Relaxed structures: P-1 HfZrO4(101) [baddeleyite (-101)] on P42/ncm AuBr(001)

3 cells of HfZrO4(101) on 6 of AuBr(001), with [11-1] along [100]; the film is strained by +4.5% and −4.2% in the plane and +0.5% along its normal. The learned potential PET-MAD placed the film on the substrate, for up to three pairs of terminations. DFT then relaxed up to 6 Å on each side of the interface, with the rest of the substrate held and the rest of the film rigid, and the same atoms of each slab alone.

The interface (36 Au, 36 Br, 30 Hf, 120 O and 30 Zr atoms), relaxed in r2SCAN+rVV10:
252
Lattice="8.3673 0 0 0 12.5509 0 0 0 51.2" pbc="T T F"
Br 0.002 2.089 6.502
Br 4.186 2.089 6.502
Br 0.002 6.273 6.502
Br 4.186 6.273 6.502
Br 0.002 10.457 6.502
Br 4.186 10.457 6.502
Au 1.048 1.041 8.495
Au 5.231 1.041 8.495
Au 3.141 3.131 8.497
Au 7.325 3.131 8.497
Au 1.048 5.225 8.495
Au 5.231 5.225 8.495
Au 3.141 7.314 8.497
Au 7.325 7.314 8.497
Au 1.048 9.409 8.495
Au 5.231 9.409 8.495
Au 3.141 11.498 8.497
Au 7.325 11.498 8.497
Br 2.095 4.176 10.481
Br 6.278 4.176 10.481
Br 2.095 8.36 10.481
Br 6.278 8.36 10.481
Br 2.095 12.544 10.481
Br 6.278 12.544 10.481
Br 0 2.092 12.783
Br 4.184 2.092 12.783
Br 0 6.275 12.783
Br 4.184 6.275 12.783
Br 0 10.459 12.783
Br 4.184 10.459 12.783
Au 3.138 1.046 14.769
Au 7.321 1.046 14.769
Au 1.046 3.138 14.769
Au 5.23 3.138 14.769
Au 3.138 5.23 14.769
Au 7.321 5.23 14.769
Au 1.046 7.321 14.769
Au 5.23 7.321 14.769
Au 3.138 9.413 14.769
Au 7.321 9.413 14.769
Au 1.046 11.505 14.769
Au 5.23 11.505 14.769
Br 2.092 0 16.756
Br 6.276 0 16.756
Br 2.092 4.184 16.756
Br 6.276 4.184 16.756
Br 2.092 8.367 16.756
Br 6.276 8.367 16.756
Br 0.035 10.475 18.921
Br 4.209 10.466 18.936
Br 4.156 6.199 18.999
Br 8.262 2.175 19.134
Br 0.044 6.238 19.063
Br 4.282 2.064 19.195
Au 3.088 7.299 20.949
Au 1.087 9.405 20.897
Au 5.225 9.381 20.913
Au 3.193 11.49 20.939
Au 1.025 1.096 21.027
Au 7.307 7.384 20.955
Au 7.384 11.406 20.973
Au 1.023 5.234 21.11
Au 5.201 5.302 21.054
Au 5.337 0.983 21.175
Au 3.228 3.114 21.158
Au 7.265 3.193 21.183
Br 2.183 0.01 22.909
Br 2.114 8.432 22.918
Br 6.128 8.33 22.961
Br 6.429 12.312 23.047
Br 1.987 4.068 23.078
Br 6.345 4.501 23.094
O 0.572 6.194 24.936
O 3.433 10.384 24.923
O 6.173 1.926 24.996
Zr 7.967 1.296 25.81
O 3.443 3.388 25.804
Zr 2.368 5.504 25.761
O 6.21 7.577 25.824
Zr 5.178 9.692 25.785
O 0.633 11.77 25.813
O 1.694 1.441 25.897
O 4.432 5.658 25.899
O 7.268 9.808 25.91
Zr 5.438 3.452 26.084
Zr 8.214 7.657 26.102
Zr 2.648 11.847 26.097
O 7.616 3.214 26.489
O 2.019 7.391 26.507
O 4.821 11.577 26.526
O 7.134 0.3 27.225
O 1.549 4.481 27.178
O 4.326 8.675 27.186
Hf 2.619 2.486 27.435
Hf 5.39 6.659 27.438
Hf 8.195 10.843 27.446
O 4.926 2.176 27.68
O 7.715 6.359 27.679
O 2.136 10.547 27.664
O 3.128 0.433 27.918
O 5.917 4.611 27.898
O 0.345 8.801 27.93
Hf 8.092 4.263 28.132
Hf 2.512 8.444 28.143
Hf 5.3 0.083 28.154
O 0.818 2.39 28.501
O 3.607 6.588 28.523
O 6.402 10.762 28.52
O 3.26 3.703 29.031
O 6.048 7.884 29.03
O 0.476 12.063 29.04
Zr 5.216 3.215 29.597
Zr 8.005 7.396 29.596
Zr 2.427 11.579 29.596
O 0.762 5.268 29.745
O 3.548 9.458 29.747
O 6.341 1.091 29.755
O 7.296 3.467 29.909
O 1.716 7.645 29.921
O 4.506 11.832 29.919
Zr 0.046 1.306 30.029
Zr 2.829 5.492 30.034
Zr 5.622 9.67 30.031
O 1.992 0.753 30.648
O 4.781 4.936 30.648
O 7.57 9.12 30.648
O 4.388 2.098 31.03
O 7.177 6.282 31.03
O 1.598 10.465 31.03
Hf 5.544 0.291 31.54
Hf 8.333 4.474 31.54
Hf 2.755 8.658 31.54
O 2.199 4.109 31.742
O 4.988 8.292 31.742
O 7.777 12.476 31.742
O 0.402 2.395 31.892
O 3.191 6.579 31.892
O 5.98 10.763 31.892
Hf 2.632 2.03 32.092
Hf 5.421 6.214 32.092
Hf 8.211 10.397 32.092
O 3.788 0.219 32.599
O 6.577 4.403 32.599
O 0.999 8.586 32.599
O 6.185 1.568 32.982
O 0.607 5.752 32.982
O 3.396 9.935 32.982
Zr 8.134 0.996 33.573
Zr 2.556 5.18 33.573
Zr 5.345 9.364 33.573
O 3.672 3.048 33.717
O 6.461 7.231 33.717
O 0.883 11.415 33.717
O 1.824 1.266 33.904
O 4.613 5.449 33.904
O 7.402 9.633 33.904
Zr 5.728 3.323 34.05
Zr 0.15 7.507 34.05
Zr 2.939 11.691 34.05
O 7.676 2.75 34.638
O 2.098 6.933 34.638
O 4.887 11.117 34.638
O 1.704 4.095 35.02
O 4.494 8.279 35.02
O 7.282 12.462 35.02
Hf 2.861 2.288 35.53
Hf 5.65 6.471 35.53
Hf 0.072 10.655 35.53
O 5.094 1.922 35.732
O 7.883 6.106 35.732
O 2.305 10.289 35.732
O 3.297 0.209 35.882
O 6.086 4.392 35.882
O 0.508 8.576 35.882
Hf 8.317 4.027 36.081
Hf 2.738 8.21 36.081
Hf 5.527 12.394 36.081
O 1.105 2.216 36.588
O 3.894 6.4 36.588
O 6.683 10.583 36.588
O 3.502 3.565 36.972
O 6.291 7.749 36.972
O 0.713 11.932 36.972
Zr 5.451 2.993 37.563
Zr 8.24 7.177 37.563
Zr 2.662 11.361 37.563
O 6.567 0.861 37.707
O 0.989 5.045 37.707
O 3.778 9.228 37.707
O 7.508 3.262 37.894
O 1.93 7.446 37.894
O 4.719 11.63 37.894
Zr 0.256 1.137 38.04
Zr 3.045 5.32 38.04
Zr 5.834 9.504 38.04
O 2.204 0.563 38.627
O 4.993 4.747 38.627
O 7.782 8.93 38.627
O 4.599 1.908 39.01
O 7.388 6.092 39.01
O 1.81 10.275 39.01
Hf 5.72 0.093 39.551
Hf 0.141 4.277 39.551
Hf 2.93 8.46 39.551
O 2.41 3.905 39.711
O 5.199 8.088 39.711
O 7.988 12.272 39.711
O 0.635 2.189 39.859
O 3.424 6.372 39.859
O 6.213 10.556 39.859
Hf 2.877 1.811 40.079
Hf 5.666 5.995 40.079
Hf 0.088 10.179 40.079
O 3.95 0.003 40.584
O 6.739 4.187 40.584
O 1.161 8.371 40.584
O 6.396 1.291 41.055
O 0.817 5.475 41.055
O 3.606 9.659 41.055
Zr 0.022 0.787 41.484
Zr 2.811 4.971 41.484
Zr 5.6 9.154 41.484
O 3.863 2.89 41.708
O 6.652 7.074 41.708
O 1.074 11.257 41.708
O 2.058 1.116 41.958
O 4.847 5.3 41.958
O 7.636 9.483 41.958
Zr 5.917 3.07 42.171
Zr 0.339 7.253 42.171
Zr 3.128 11.437 42.171
O 8.044 2.684 42.454
O 2.466 6.868 42.454
O 5.255 11.052 42.454
O 2.13 4.142 43.152
O 4.919 8.325 43.152
O 7.708 12.509 43.152
Hf 3.064 1.954 43.521
Hf 5.854 6.138 43.521
Hf 0.275 10.321 43.521
O 5.269 1.72 43.691
O 8.058 5.903 43.691
O 2.48 10.087 43.691
Hf 0.302 3.832 43.867
O 6.342 4.178 43.851
Hf 3.091 8.015 43.867
O 0.763 8.361 43.851
Hf 5.88 12.199 43.867
O 3.552 12.545 43.851
O 1.47 2.375 44.704
O 4.26 6.558 44.704
O 7.049 10.742 44.704

The strained slab of P-1 HfZrO4(101) [baddeleyite (-101)] alone (30 Hf, 120 O and 30 Zr atoms), relaxed in r2SCAN+rVV10:
180
Lattice="8.3673 0 0 0 12.5509 0 0 0 33.6" pbc="T T F"
O 6.231 2.016 6.905
O 0.652 6.201 6.905
O 3.441 10.384 6.905
Zr 7.958 1.315 7.789
O 3.434 3.389 7.791
Zr 2.38 5.499 7.789
O 6.223 7.573 7.791
Zr 5.169 9.683 7.789
O 0.646 11.757 7.791
O 1.679 1.442 7.901
O 4.468 5.627 7.9
O 7.257 9.809 7.901
Zr 5.438 3.462 8.082
Zr 8.227 7.646 8.082
Zr 2.649 11.83 8.082
O 7.598 3.181 8.553
O 2.019 7.364 8.553
O 4.809 11.548 8.553
O 7.119 0.289 9.184
O 1.541 4.473 9.184
O 4.33 8.656 9.184
Hf 2.618 2.48 9.427
Hf 5.407 6.663 9.428
Hf 8.196 10.847 9.428
O 4.93 2.178 9.662
O 7.719 6.361 9.662
O 2.141 10.545 9.662
O 3.133 0.434 9.914
O 5.922 4.618 9.914
O 0.344 8.802 9.914
Hf 5.304 0.084 10.154
Hf 8.093 4.267 10.153
Hf 2.515 8.451 10.154
O 0.838 2.402 10.529
O 3.627 6.586 10.529
O 6.416 10.769 10.529
O 3.272 3.707 11.025
O 6.061 7.891 11.025
O 0.483 12.074 11.025
Zr 5.22 3.22 11.592
Zr 8.009 7.403 11.592
Zr 2.431 11.587 11.593
O 6.348 1.094 11.75
O 0.77 5.278 11.75
O 3.559 9.462 11.75
O 7.3 3.47 11.923
O 1.722 7.654 11.923
O 4.511 11.838 11.923
Zr 0.054 1.31 12.032
Zr 2.843 5.494 12.032
Zr 5.632 9.678 12.032
O 2.002 0.757 12.65
O 4.791 4.941 12.65
O 7.58 9.125 12.65
O 4.397 2.103 13.033
O 7.186 6.286 13.033
O 1.608 10.47 13.033
Hf 5.554 0.295 13.543
Hf 8.343 4.479 13.543
Hf 2.765 8.663 13.543
O 2.209 4.113 13.745
O 4.998 8.297 13.745
O 7.787 12.481 13.745
O 0.412 2.4 13.895
O 3.201 6.584 13.895
O 5.99 10.767 13.895
Hf 2.642 2.035 14.094
Hf 5.431 6.218 14.094
Hf 8.22 10.402 14.094
O 3.798 0.224 14.601
O 6.587 4.407 14.601
O 1.008 8.591 14.601
O 6.194 1.573 14.984
O 0.616 5.756 14.984
O 3.405 9.94 14.984
Zr 8.144 1.001 15.575
Zr 2.566 5.185 15.575
Zr 5.355 9.368 15.575
O 3.682 3.052 15.719
O 6.471 7.236 15.719
O 0.893 11.42 15.719
O 1.834 1.27 15.906
O 4.623 5.454 15.906
O 7.412 9.637 15.906
Zr 5.738 3.328 16.053
Zr 0.16 7.511 16.053
Zr 2.949 11.695 16.053
O 7.686 2.754 16.64
O 2.108 6.938 16.64
O 4.897 11.121 16.64
O 1.714 4.099 17.022
O 4.503 8.283 17.022
O 7.292 12.467 17.022
Hf 2.871 2.292 17.532
Hf 5.66 6.476 17.532
Hf 0.082 10.659 17.532
O 5.104 1.927 17.734
O 7.893 6.11 17.734
O 2.315 10.294 17.734
O 3.307 0.213 17.884
O 6.096 4.397 17.884
O 0.518 8.581 17.884
Hf 8.326 4.032 18.084
Hf 2.748 8.215 18.084
Hf 5.537 12.399 18.084
O 1.115 2.221 18.591
O 3.904 6.404 18.591
O 6.693 10.588 18.591
O 3.511 3.57 18.974
O 6.301 7.753 18.974
O 0.722 11.937 18.974
Zr 5.461 2.998 19.565
Zr 8.25 7.182 19.565
Zr 2.672 11.365 19.565
O 6.577 0.866 19.709
O 0.999 5.049 19.709
O 3.788 9.233 19.709
O 7.518 3.267 19.896
O 1.94 7.451 19.896
O 4.729 11.634 19.896
Zr 0.266 1.141 20.042
Zr 3.055 5.325 20.042
Zr 5.844 9.508 20.042
O 2.214 0.568 20.63
O 5.003 4.751 20.63
O 7.792 8.935 20.63
O 4.609 1.913 21.012
O 7.398 6.096 21.012
O 1.82 10.28 21.012
Hf 5.729 0.098 21.554
Hf 0.151 4.282 21.554
Hf 2.94 8.465 21.554
O 2.42 3.909 21.713
O 5.209 8.093 21.713
O 7.998 12.277 21.713
O 0.644 2.193 21.861
O 3.433 6.377 21.861
O 6.223 10.561 21.861
Hf 2.887 1.816 22.081
Hf 5.676 6 22.081
Hf 0.098 10.183 22.081
O 3.96 0.008 22.586
O 6.749 4.192 22.586
O 1.171 8.375 22.586
O 6.405 1.296 23.058
O 0.827 5.48 23.058
O 3.616 9.663 23.058
Zr 0.032 0.792 23.486
Zr 2.821 4.975 23.486
Zr 5.61 9.159 23.486
O 3.872 2.894 23.71
O 6.662 7.078 23.71
O 1.083 11.262 23.71
O 2.067 1.121 23.96
O 4.857 5.304 23.96
O 7.646 9.488 23.96
Zr 5.927 3.074 24.173
Zr 0.349 7.258 24.173
Zr 3.138 11.441 24.173
O 8.054 2.689 24.456
O 2.476 6.873 24.456
O 5.265 11.056 24.456
O 2.14 4.146 25.154
O 4.929 8.33 25.154
O 7.718 12.514 25.154
Hf 3.074 1.958 25.524
Hf 5.863 6.142 25.524
Hf 0.285 10.326 25.524
O 5.279 1.724 25.693
O 8.068 5.908 25.693
O 2.49 10.091 25.693
Hf 0.312 3.836 25.869
O 6.351 4.182 25.853
Hf 3.101 8.02 25.869
O 0.773 8.366 25.853
Hf 5.89 12.204 25.869
O 3.562 12.55 25.853
O 1.48 2.379 26.707
O 4.269 6.563 26.707
O 7.058 10.746 26.707

The strained slab of P-1 HfZrO4(101) [baddeleyite (-101)] alone (30 Hf, 120 O and 30 Zr atoms), relaxed in r2SCAN+rVV10:
180
Lattice="8.3673 0 0 0 12.5509 0 0 0 33.6" pbc="T T F"
O 6.524 2.121 6.913
O 0.946 6.305 6.913
O 3.735 10.488 6.913
Hf 7.7 0.665 7.74
Hf 2.121 4.849 7.74
Hf 4.911 9.032 7.74
O 1.622 0.31 7.766
O 4.411 4.494 7.766
O 7.2 8.678 7.766
O 2.712 2.759 7.918
O 5.501 6.942 7.918
O 8.29 11.126 7.918
Hf 4.928 2.534 8.091
Hf 7.717 6.717 8.091
Hf 2.139 10.901 8.091
O 5.875 0.353 8.466
O 0.296 4.536 8.466
O 3.086 8.72 8.466
O 8.302 1.811 9.162
O 2.724 5.995 9.162
O 5.513 10.178 9.162
Zr 2.066 1.427 9.439
Zr 4.855 5.61 9.439
Zr 7.644 9.794 9.439
O 5.93 3.389 9.648
O 0.352 7.572 9.648
O 3.141 11.756 9.648
O 4.128 1.603 9.897
O 6.917 5.786 9.897
O 1.339 9.97 9.897
Zr 7.969 3.707 10.127
Zr 2.39 7.891 10.127
Zr 5.179 12.074 10.127
O 1.598 3.205 10.551
O 4.387 7.389 10.551
O 7.176 11.572 10.551
O 1.246 0.309 11.025
O 4.035 4.493 11.025
O 6.824 8.677 11.025
Hf 5.107 2.686 11.528
Hf 7.896 6.869 11.528
Hf 2.317 11.053 11.528
O 7.356 2.302 11.744
O 1.778 6.486 11.744
O 4.567 10.669 11.744
O 5.579 0.59 11.9
O 0 4.774 11.9
O 2.789 8.958 11.9
Hf 7.846 0.218 12.058
Hf 2.267 4.402 12.058
Hf 5.057 8.585 12.058
O 3.386 2.579 12.593
O 6.175 6.762 12.593
O 0.597 10.946 12.593
O 5.783 3.928 12.976
O 0.205 8.111 12.976
O 2.994 12.295 12.976
Zr 7.732 3.356 13.567
Zr 2.154 7.54 13.567
Zr 4.943 11.723 13.567
O 0.481 1.224 13.711
O 3.27 5.407 13.711
O 6.059 9.591 13.711
O 1.422 3.625 13.898
O 4.211 7.809 13.898
O 7 11.992 13.898
Zr 2.537 1.499 14.044
Zr 5.326 5.683 14.044
Zr 8.115 9.867 14.044
O 4.485 0.926 14.632
O 7.274 5.109 14.632
O 1.696 9.293 14.632
O 6.881 2.271 15.014
O 1.302 6.455 15.014
O 4.091 10.638 15.014
Hf 8.037 0.464 15.524
Hf 2.459 4.647 15.524
Hf 5.248 8.831 15.524
O 1.903 0.098 15.726
O 4.692 4.282 15.726
O 7.481 8.465 15.726
O 2.895 2.568 15.876
O 5.684 6.752 15.876
O 0.106 10.935 15.876
Hf 5.125 2.203 16.075
Hf 7.915 6.386 16.075
Hf 2.336 10.57 16.075
O 6.281 0.392 16.582
O 0.703 4.576 16.582
O 3.492 8.759 16.582
O 0.311 1.741 16.966
O 3.1 5.925 16.966
O 5.889 10.108 16.966
Zr 2.26 1.169 17.557
Zr 5.049 5.353 17.557
Zr 7.838 9.537 17.557
O 6.165 3.221 17.701
O 0.587 7.404 17.701
O 3.376 11.588 17.701
O 4.317 1.438 17.888
O 7.106 5.622 17.888
O 1.528 9.806 17.888
Zr 8.221 3.496 18.034
Zr 2.643 7.68 18.034
Zr 5.432 11.863 18.034
O 1.802 2.922 18.621
O 4.591 7.106 18.621
O 7.38 11.29 18.621
O 1.408 0.084 19.004
O 4.197 4.268 19.004
O 6.987 8.451 19.004
Hf 5.354 2.461 19.514
Hf 8.143 6.644 19.514
Hf 2.565 10.828 19.514
O 7.587 2.095 19.716
O 2.009 6.279 19.716
O 4.798 10.462 19.716
O 5.79 0.382 19.866
O 0.212 4.565 19.866
O 3.001 8.749 19.866
Hf 8.021 0.016 20.065
Hf 2.442 4.2 20.065
Hf 5.231 8.383 20.065
O 3.598 2.389 20.572
O 6.387 6.573 20.572
O 0.809 10.756 20.572
O 5.995 3.738 20.956
O 0.417 7.922 20.956
O 3.206 12.105 20.956
Zr 7.94 3.183 21.58
Zr 2.362 7.367 21.58
Zr 5.151 11.55 21.58
O 0.695 1.018 21.691
O 3.484 5.202 21.691
O 6.273 9.386 21.691
O 1.648 3.4 21.859
O 4.437 7.584 21.859
O 7.226 11.767 21.859
Zr 2.774 1.28 22.015
Zr 5.563 5.464 22.015
Zr 8.352 9.647 22.015
O 4.719 0.789 22.585
O 7.508 4.973 22.585
O 1.93 9.157 22.585
O 7.168 2.092 23.095
O 1.59 6.276 23.095
O 4.379 10.46 23.095
Hf 8.269 0.224 23.461
Hf 2.691 4.408 23.461
Hf 5.48 8.591 23.461
O 4.857 4.059 23.694
O 7.646 8.243 23.694
O 2.068 12.427 23.694
O 3.057 2.311 23.947
O 5.846 6.494 23.947
O 0.268 10.678 23.947
Hf 5.375 2.019 24.183
Hf 8.164 6.203 24.183
Hf 2.586 10.387 24.183
O 6.446 0.023 24.423
O 0.868 4.207 24.423
O 3.657 8.39 24.423
O 0.393 1.284 25.089
O 3.182 5.468 25.089
O 5.971 9.652 25.089
Zr 2.575 1.022 25.525
Zr 5.364 5.206 25.525
Zr 8.153 9.389 25.525
O 6.321 3.083 25.704
O 0.743 7.267 25.704
O 3.532 11.45 25.704
O 4.565 1.14 25.835
Zr 0.049 3.156 25.809
O 7.354 5.324 25.835
Zr 2.838 7.34 25.809
O 1.776 9.507 25.835
Zr 5.627 11.524 25.809
O 1.779 2.482 26.703
O 4.568 6.666 26.703
O 7.357 10.85 26.703
